Relaxed crystal structures

YGe3 (Cmcm), relaxed in LDA:
{"group": "Cmcm", "cell": {"a": 3.94, "b": 20.533, "c": 3.852}, "sites": [["Y", "4c", 0, 0.4174, 0.25], ["Ge", "4c", 0, 0.0392, 0.25], ["Ge", "4c", 0, 0.691, 0.25], ["Ge", "4c", 0, 0.8108, 0.25]]}

YGe4 (P-3m1), relaxed in r2SCAN:
{"group": "P-3m1", "cell": {"a": 3.919, "c": 8.519}, "sites": [["Y", "1a", 0, 0, 0], ["Ge", "2d", "1/3", "2/3", 0.2373], ["Ge", "2c", 0, 0, 0.3572]]}

CaGe4 (P-3m1), relaxed in r2SCAN:
{"group": "P-3m1", "cell": {"a": 3.962, "c": 8.649}, "sites": [["Ca", "1a", 0, 0, 0], ["Ge", "2d", "1/3", "2/3", 0.2453], ["Ge", "2c", 0, 0, 0.359]]}

Y2Ge5 (Immm), relaxed in r2SCAN:
{"group": "Immm", "cell": {"a": 4.013, "b": 3.902, "c": 37.609}, "sites": [["Y", "4i", 0, 0, 0.0931], ["Y", "4j", 0.5, 0, 0.3128], ["Ge", "4j", 0.5, 0, 0.4674], ["Ge", "4j", 0.5, 0, 0.0329], ["Ge", "4i", 0, 0, 0.3805], ["Ge", "4j", 0.5, 0, 0.1617], ["Ge", "4i", 0, 0, 0.252]]}

Y3Ge8 (Immm), relaxed in r2SCAN:
{"group": "Immm", "cell": {"a": 4.062, "b": 3.925, "c": 28.656}, "sites": [["Y", "2a", 0, 0, 0], ["Y", "4j", 0.5, 0, 0.3709], ["Ge", "4i", 0, 0, 0.456], ["Ge", "4j", 0.5, 0, 0.0985], ["Ge", "4i", 0, 0, 0.2075], ["Ge", "4i", 0, 0, 0.2937]]}
